Relaxed surfaces of Gd2Zr2O7 (Cc)

Miller indices refer to the conventional cell with roughly a = 13.0 Å, b = 7.5 Å, c = 6.4 Å, beta = 109.7°. A slab's termination, or an adsorbate's site, needn't be the most stable one. Unless it was free, the lattice is the bulk crystal's, which may come from another functional.

A (22-1) slab (16 Gd, 56 O and 16 Zr atoms), relaxed in r2SCAN with the first 36 atoms held:
88
Lattice="7.4963 0 0 -0.0458 12.8174 0 0 0 27.4618" pbc="T T F"
Zr 3.255 3.885 11.648
Zr 1.331 0.644 11.75
Gd 1.244 7.345 11.7
Zr 5.229 7.429 11.676
Gd 5.189 0.751 11.773
Gd 6.846 4.122 11.753
Gd 3.276 10.361 11.781
Zr 6.899 10.52 11.993
O 3.1 12.531 12.391
O 4.964 2.892 12.463
O 6.815 6.404 12.512
O 1.181 9.608 12.512
O 5.281 9.322 12.553
O 7.087 12.493 12.648
O 2.867 4.21 13.682
O 1.321 1.164 13.78
O 7.26 3.878 13.957
O 4.563 7.316 13.955
O 1.692 7.179 14.053
O 5.232 0.577 14.229
O 3.406 10.296 14.296
O 6.619 10.606 14.256
Zr 5.126 9.202 14.693
Gd 3.115 12.662 14.745
Zr 7.1 12.747 14.721
Gd 5.192 2.861 14.826
Zr 3.201 5.961 14.795
Gd 7.06 6.068 14.818
Gd 1.22 9.439 14.798
Zr 1.319 3.02 15.038
O 5.016 5.031 15.436
O 6.835 8.209 15.508
O 7.198 1.822 15.598
O 3.098 2.108 15.557
O 1.189 11.721 15.557
O 1.507 4.993 15.693
O 4.866 3.087 7.84
O 3.41 6.061 7.953
O 0.767 9.761 8.005
O 2.877 0.032 8.091
O 1.459 2.734 8.131
O 5.298 9.416 8.091
O 7.12 12.575 8.236
Zr 3.308 2.027 8.699
Gd 6.84 2.024 8.681
Gd 3.384 8.238 8.738
Zr 1.337 11.561 8.666
Gd 4.897 11.647 8.71
Zr 6.951 8.461 8.811
Gd 1.467 4.982 8.854
Zr 4.865 5.046 8.923
O 1.075 7.201 9.157
O 6.8 4.378 9.317
O 5.444 7.052 9.408
O 3.061 10.425 9.417
O 4.942 1.003 9.528
O 3.317 3.969 9.574
O 0.968 11.71 10.645
O 6.912 8.696 10.779
O 5.363 11.347 10.835
O 7.328 1.909 10.941
O 2.704 1.982 10.887
O 3.346 8.016 11.013
O 1.516 5.016 11.185
O 4.716 5.298 11.171
O 4.638 9.383 16.644
O 6.322 12.48 16.64
O 3.217 6.502 16.752
O 1.639 9.21 16.961
O 3.453 12.46 17.043
O 1.065 3.108 17.226
O 5.327 2.849 17.338
O 7.117 5.898 17.288
Zr 6.838 1.419 17.683
Gd 5 5.213 17.727
Zr 1.618 5.366 17.726
Gd 3.027 1.983 17.839
Gd 7.045 8.239 17.848
Gd 1.5 11.37 17.83
Zr 3.322 8.418 18.045
Zr 5.074 11.486 18.052
O 1.126 0.706 18.4
O 6.817 10.411 18.408
O 3.101 4.261 18.533
O 4.998 7.382 18.601
O 1.638 7.184 18.707
O 3.421 10.306 18.847
O 5.502 0.424 18.924

A (010) slab (12 Gd, 42 O and 12 Zr atoms), relaxed in r2SCAN:
66
Lattice="6.4068 0 0 2.029 12.2477 0 0 0 25.0892" pbc="T T F"
O 7.07 10.889 7.406
O 4.345 3.621 7.777
O 6.096 7.245 7.806
O 4 9.259 7.828
O 2.345 1.021 7.871
Gd 0.099 0.264 8.001
Gd 4.264 5.943 8.031
Zr 6.056 9.305 8.001
O 2.113 5.083 8.073
Zr 2.43 3.049 8.159
O 6.816 2.687 8.452
Gd 7.462 6.431 9.537
O 7.533 8.8 9.487
Zr 5.299 3.089 9.633
O 3.014 11.44 9.631
O 5.211 0.934 9.713
O 3.305 7.212 9.65
Zr 3.26 9.326 9.711
O 5.36 5.174 9.825
O 5.339 10.042 9.785
Gd 3.098 0.13 9.876
O 3.149 2.804 10.035
O 2.15 5.144 11.415
Zr 6.49 9.311 11.39
O 6.237 2.893 11.51
O 6.487 7.241 11.526
O 2.064 9.94 11.509
Gd 4.244 6.426 11.588
Gd 6.331 0.029 11.689
O 1.974 1.015 11.664
Zr 1.923 3.157 11.825
O 4.332 8.832 11.785
O 6.209 11.369 11.845
O 5.194 5.245 13.243
O 3.317 2.708 13.305
Zr 2.938 9.281 13.263
Gd 7.345 6.153 13.399
O 2.988 7.139 13.425
Gd 3.229 0.302 13.5
O 5.472 1.117 13.562
O 1.049 3.817 13.58
O 7.251 9.016 13.579
Zr 5.476 3.188 13.698
O 3.164 11.268 13.673
O 4.164 8.927 15.053
Gd 4.113 6.254 15.212
O 4.326 3.918 15.304
O 6.375 11.298 15.263
O 2.291 1.087 15.438
Zr 2.247 3.202 15.377
O 6.225 7.057 15.376
O 2 5.315 15.458
Zr 6.314 9.212 15.456
Gd 6.448 0.307 15.551
O 6.52 2.675 15.601
O 7.831 8.811 16.637
Zr 3.445 9.173 16.929
O 3.128 11.207 17.016
Zr 5.043 3.181 17.087
Gd 1.113 6.388 17.087
Gd 5.279 12.067 17.057
O 3.36 7.144 17.218
O 5.083 1.121 17.283
O 2.987 3.134 17.259
O 5.36 9.745 17.311
O 6.057 4.764 17.684

A (22-1) slab (16 Gd, 56 O and 16 Zr atoms), relaxed in r2SCAN with the first 42 atoms held:
88
Lattice="7.4963 0 0 -0.0458 12.8174 0 0 0 26.5261" pbc="T T F"
O 5.03 3.346 10.833
O 3.473 6.061 11.011
O 0.776 9.499 11.009
O 5.401 9.361 11.106
O 1.445 2.759 11.282
O 7.115 12.478 11.349
O 2.832 12.789 11.309
Zr 1.339 11.385 11.746
Gd 6.87 2.028 11.798
Zr 3.358 2.112 11.775
Zr 6.91 8.144 11.848
Gd 1.405 5.044 11.879
Gd 3.273 8.251 11.871
Gd 4.929 11.622 11.851
Zr 5.028 5.203 12.091
O 1.229 7.213 12.49
O 4.944 1.086 12.611
O 6.807 4.291 12.61
O 3.048 10.392 12.562
O 3.411 4.005 12.652
O 5.216 7.175 12.746
O 0.95 11.71 13.78
O 6.901 8.663 13.878
O 2.692 1.999 14.054
O 5.344 11.378 14.056
O 7.317 1.861 14.151
O 3.315 8.077 14.327
O 1.535 4.978 14.394
O 4.749 5.289 14.354
Zr 3.255 3.885 14.791
Gd 1.244 7.345 14.843
Zr 5.229 7.429 14.82
Zr 1.331 0.644 14.893
Gd 5.189 0.751 14.916
Gd 6.846 4.122 14.896
Gd 3.276 10.361 14.924
Zr 6.899 10.52 15.136
O 3.1 12.531 15.535
O 4.964 2.892 15.607
O 6.815 6.404 15.656
O 5.281 9.322 15.697
O 1.181 9.608 15.655
O 4.811 0.989 7.875
O 3.014 10.536 7.871
O 1.532 0.781 8.041
O 3.461 4.088 8.25
O 6.491 4.294 8.166
O 0.946 7.473 8.258
O 7.051 10.242 8.251
O 5.242 7.177 8.423
Zr 5.029 2.839 8.735
Zr 6.951 6.145 8.778
Gd 3.035 6.281 8.815
Gd 4.926 9.529 8.774
Zr 1.435 9.606 8.771
Zr 3.158 12.73 8.801
Gd 1.416 2.912 8.907
Gd 7.005 12.55 8.89
O 6.875 1.901 9.544
O 1.203 5.116 9.646
O 4.874 11.703 9.618
O 3.344 1.843 9.737
O 3.022 8.519 9.688
O 1.496 11.505 9.658
O 6.587 6.383 10.825
O 7.084 12.532 15.812
O 2.808 4.172 16.846
O 1.326 1.221 16.926
O 4.539 7.274 17.123
O 7.238 3.928 17.176
O 6.635 10.605 17.349
O 1.649 7.181 17.375
O 5.244 0.553 17.529
Zr 5.163 9.14 17.713
Zr 7.242 0.056 17.82
Gd 3.064 12.761 17.846
Gd 5.187 2.888 17.943
Gd 6.977 6.108 17.926
Gd 1.123 9.503 17.935
O 3.456 10.207 17.887
Zr 3.103 5.776 17.96
Zr 1.336 3.018 18.242
O 4.909 5.055 18.629
O 1.168 11.752 18.627
O 3.107 2.076 18.711
O 6.757 8.279 18.671
O 7.25 1.861 18.907
O 1.574 4.914 19.047

A (001) slab (16 Gd, 56 O and 16 Zr atoms), relaxed in r2SCAN with the first 36 atoms held:
88
Lattice="7.4963 0 0 -0.0781 12.9386 0 0 0 27.4459" pbc="T T F"
O 1.429 4.487 11.94
O 4.938 4.741 11.889
O 5.138 10.956 11.94
O 1.151 11.21 11.889
O 3.028 1.487 12.195
O 6.737 7.957 12.195
Zr 3.123 5.659 12.549
Zr 6.832 12.128 12.549
Gd 6.982 5.673 12.657
Gd 3.195 12.143 12.657
Gd 4.953 2.57 12.807
Gd 1.166 9.039 12.807
Zr 1.442 2.62 12.879
Zr 5.151 9.09 12.879
O 7.024 3.302 13.322
O 3.237 9.771 13.322
O 5.401 0.299 13.444
O 1.613 6.768 13.444
O 0.776 0.437 13.541
O 4.485 6.906 13.541
O 3.114 3.923 13.723
O 6.823 10.392 13.723
O 6.757 5.746 14.906
O 2.97 12.215 14.906
O 1.494 2.433 14.957
O 5.203 8.903 14.957
O 4.891 2.569 15.212
O 1.103 9.038 15.212
Zr 1.339 0.379 15.565
Zr 5.048 6.848 15.565
Gd 6.985 3.511 15.674
Gd 3.197 9.98 15.674
Gd 4.929 0.36 15.824
Gd 1.142 6.829 15.824
Zr 3.112 3.365 15.895
Zr 6.821 9.834 15.895
O 5.25 0.179 8.606
O 7.027 3.37 8.762
O 4.847 6.958 8.807
O 1.092 0.386 8.866
O 3.486 10.035 8.963
O 2.84 3.681 9.179
O 6.634 10.192 9.305
Zr 6.827 1.347 9.374
Zr 3.32 8.037 9.64
Gd 4.964 4.663 9.661
Gd 1.337 11.106 9.652
Zr 5.006 11.385 9.659
Gd 3.074 1.428 9.786
Zr 1.023 4.169 9.894
Gd 6.638 7.982 9.898
O 7.122 5.716 10.262
O 1.398 8.671 10.318
O 3.237 12.253 10.416
O 5.16 2.327 10.464
O 2.911 6.175 10.605
O 6.587 12.685 10.69
O 0.832 2.3 10.802
O 4.578 8.502 11.01
O 4.513 4.977 16.438
O 7.144 1.182 16.537
O 1.475 4.695 16.476
O 3.32 7.568 16.521
O 5.198 11.041 16.525
O 0.805 11.533 16.5
O 6.648 7.808 16.631
O 2.854 1.253 16.727
O 3.193 3.388 17.924
O 4.922 0.382 18.133
O 6.722 3.79 18.07
O 7.186 9.813 18.075
O 2.759 9.929 18.138
O 5.418 6.456 18.542
Zr 1.193 11.279 18.471
Zr 4.785 4.483 18.551
Gd 1.376 4.486 18.736
Zr 6.72 7.919 18.696
Zr 3.241 1.47 18.848
Gd 6.769 1.508 18.83
O 1.012 6.989 18.767
Gd 3.339 7.661 18.792
Gd 5.053 11.126 18.753
O 7.071 12.181 19.326
O 2.587 12.474 19.291
O 1.382 2.26 19.403
O 3.249 5.473 19.513
O 5.122 8.925 19.556
O 4.821 2.583 19.658

A (11-1) slab (12 Gd, 42 O and 12 Zr atoms), relaxed in r2SCAN with the first 24 atoms held:
66
Lattice="7.4963 0 0 -1.9165 8.0945 0 0 0 29.2752" pbc="T T F"
O 3.048 7.938 11.942
O -0.595 5.842 12.512
O 3.315 5.129 12.707
Gd 1.244 4.257 12.909
Zr 5.229 4.344 12.92
O -0.681 3.079 13.308
O 2.867 0.607 13.567
O 7.26 0.196 13.697
Gd 3.276 7.021 14.119
O 5.281 5.768 14.444
Zr -0.598 7.089 14.376
O 1.181 6.048 14.513
O 1.692 3.218 15.027
O 4.563 3.382 14.989
Zr 3.201 1.811 15.257
Gd -0.436 1.901 15.318
O 5.016 0.707 15.501
O 1.507 0.576 15.725
Zr 5.126 4.852 16.381
O 3.406 6.014 16.425
O -0.877 6.317 16.505
Gd 1.22 5.032 16.568
O -0.661 3.625 16.764
O 3.192 1.528 17.333
O 5.025 1.976 7.634
O 1.59 1.276 7.923
Gd 6.882 0.624 8.287
Zr 3.506 0.729 8.396
O 3.083 7.481 8.49
O -0.834 4.998 8.677
O 3.378 4.502 8.79
Zr 5.154 3.621 8.976
Gd 1.522 3.219 9.434
O 6.791 2.312 9.679
O 3.645 2.119 9.801
O 0.832 7.734 10.14
O 5.401 7.548 10.18
Zr -0.584 6.097 10.385
Gd 3.27 6.192 10.396
O 1.232 5.026 10.689
O 5.251 4.755 10.823
O 1.503 2.261 11.543
Zr 3.285 1.111 11.656
Gd 6.728 1.326 11.784
O 4.608 2.469 12.231
O 7.085 0.847 17.505
Zr 1.495 0.031 17.727
Gd 3.1 8.056 17.69
O 1.198 6.855 18.14
O 4.749 4.286 18.376
O 1.626 3.948 18.567
Gd -0.488 2.791 18.84
O 1.419 1.472 19.321
O 5.044 1.684 19.425
Zr 3.18 2.74 19.39
O -1.074 7.061 19.621
O 3.506 6.948 19.826
Zr 5.028 5.449 19.965
Gd 1.395 5.645 20.095
O -0.725 4.473 20.372
O 3.412 4.399 20.644
Zr 1.458 0.355 21.074
O 3.033 1.754 21.195
Gd 4.983 0.474 21.293
O 1.115 7.246 21.608
O 7.175 0.585 21.861

A (22-1) slab (32 Gd, 112 O and 32 Zr atoms), relaxed in r2SCAN with the first 72 atoms held:
176
Lattice="12.8174 0 0 0.0535 14.9926 0 0 0 27.56" pbc="T T F"
Zr 11.407 6.117 11.746
Zr 11.434 13.613 11.746
Gd 2.03 0.619 11.798
Zr 8.146 0.557 11.848
Zr 2.127 4.13 11.775
Gd 2.057 8.115 11.798
Zr 8.173 8.053 11.848
Zr 2.153 11.627 11.775
Gd 11.631 2.526 11.851
Gd 8.266 4.194 11.871
Gd 5.065 6.073 11.879
Gd 11.657 10.022 11.851
Gd 8.293 11.69 11.871
Gd 5.092 13.57 11.879
Zr 5.212 2.45 12.091
Zr 5.238 9.946 12.091
O 7.236 6.241 12.49
O 7.263 13.738 12.49
O 4.293 0.674 12.61
O 1.095 2.548 12.611
O 10.408 4.411 12.562
O 4.32 8.17 12.61
O 1.122 10.044 12.611
O 10.435 11.908 12.562
O 7.184 2.255 12.746
O 4.02 4.071 12.652
O 7.21 9.751 12.746
O 4.046 11.568 12.652
O 11.733 6.504 13.78
O 11.76 14.001 13.78
O 8.666 0.564 13.878
O 8.692 8.061 13.878
O 11.386 2.112 14.056
O 2.016 4.797 14.054
O 11.413 9.608 14.056
O 2.043 12.293 14.054
O 1.862 0.172 14.151
O 1.889 7.669 14.151
O 8.091 4.152 14.327
O 8.118 11.648 14.327
O 5.298 2.729 14.354
O 5 5.943 14.394
O 5.325 10.225 14.354
O 5.026 13.439 14.394
Zr 7.437 2.241 14.82
Zr 3.9 4.227 14.791
Gd 7.367 6.226 14.843
Zr 7.464 9.737 14.82
Zr 3.927 11.723 14.791
Gd 7.394 13.722 14.843
Gd 4.124 0.636 14.896
Gd 0.759 2.304 14.916
Gd 10.376 4.184 14.924
Zr 0.666 6.163 14.893
Gd 4.151 8.132 14.896
Gd 0.786 9.801 14.916
Gd 10.403 11.68 14.924
Zr 0.693 13.66 14.893
Zr 10.522 0.56 15.136
Zr 10.549 8.056 15.136
O 12.546 4.352 15.535
O 12.573 11.848 15.535
O 2.901 2.522 15.607
O 2.928 10.018 15.607
O 6.406 0.658 15.656
O 9.33 2.182 15.697
O 9.631 6.28 15.655
O 6.433 8.155 15.656
O 9.357 9.678 15.697
O 9.657 13.777 15.655
O 12.494 0.365 15.791
O 12.521 7.861 15.791
O 0.954 2.572 7.773
O 10.578 4.418 7.786
O 0.782 5.939 7.922
O 10.629 12.02 7.968
O 0.81 13.438 8.039
O 4.501 8.608 8.15
O 10.226 0.434 8.239
O 4.27 1.015 8.178
O 7.585 6.486 8.219
O 4.155 11.54 8.238
O 4.024 4.013 8.276
O 10.314 7.853 8.3
O 7.55 14.03 8.262
O 7.172 2.217 8.37
O 7.331 9.697 8.378
Zr 12.667 4.214 8.473
Zr 6.121 0.532 8.786
Zr 2.809 2.429 8.78
Gd 9.499 2.518 8.79
Gd 6.285 4.415 8.82
Zr 9.619 5.983 8.804
Zr 6.301 7.981 8.776
Gd 9.604 10.021 8.801
Gd 6.383 11.943 8.822
Zr 9.583 13.597 8.817
Gd 12.564 0.571 8.874
Gd 2.9 5.95 8.904
Zr 3.179 9.905 8.921
Gd 2.961 13.546 8.883
Gd 12.514 7.759 8.987
Zr 12.587 12.037 9.022
O 1.91 8.269 9.324
O 11.921 10.068 9.44
O 1.892 0.591 9.513
O 5.146 6.282 9.529
O 11.731 2.644 9.583
O 8.527 4.409 9.637
O 1.778 11.427 9.579
O 5.16 13.753 9.586
O 1.664 4.109 9.714
O 11.587 5.769 9.686
O 8.562 11.924 9.655
O 11.548 13.609 9.679
O 6.375 0.874 10.781
O 3.327 2.451 10.844
O 6.426 8.378 10.777
O 9.478 6.693 10.947
O 3.431 9.938 10.9
O 6.061 3.99 10.975
O 6.089 11.47 10.973
O 9.518 14.145 11.019
O 9.365 2.034 11.089
O 9.44 9.563 11.097
O 2.823 6.072 11.184
O 2.787 13.48 11.204
O 12.488 7.881 11.296
O 12.838 12.154 11.325
O 12.466 0.373 11.36
O 0.148 4.862 11.825
O 7.176 3.004 16.786
O 4.105 4.619 16.849
O 4.236 12.179 16.776
O 1.229 6.151 16.886
O 1.253 13.672 16.883
O 7.314 10.45 17.04
O 3.872 0.24 17.129
O 3.946 7.735 17.107
O 7.164 5.923 17.166
O 10.604 8.303 17.33
O 7.213 13.311 17.307
O 10.635 0.86 17.373
O 0.638 2.247 17.455
O 10.387 4.041 17.461
O 0.582 9.736 17.455
Zr 9.173 9.764 17.718
Zr 0.026 0.29 17.817
Zr 8.947 2.555 17.771
Gd 12.741 4.37 17.809
Zr 0.098 7.715 17.825
O 10.268 11.476 17.825
Gd 6.053 0.411 17.938
Gd 3.015 2.493 17.885
Gd 6.123 7.903 17.934
Zr 5.815 11.849 17.921
Gd 12.787 11.875 17.856
Gd 9.572 13.947 17.94
Gd 9.448 6.185 17.955
Gd 2.901 9.733 17.974
Zr 6.202 4.309 18.163
Zr 3.153 6.046 18.167
Zr 3.019 13.67 18.238
O 8.218 0.782 18.53
O 5.163 2.536 18.581
O 11.768 6.272 18.618
O 5.079 10.072 18.595
O 11.798 13.773 18.614
O 8.273 8.199 18.663
O 2.112 11.863 18.667
O 2.091 4.406 18.752
O 1.905 7.733 18.835
O 1.792 0.152 18.95
O 8.028 4.012 18.982
O 5.041 5.958 18.972
O 4.962 13.422 18.988
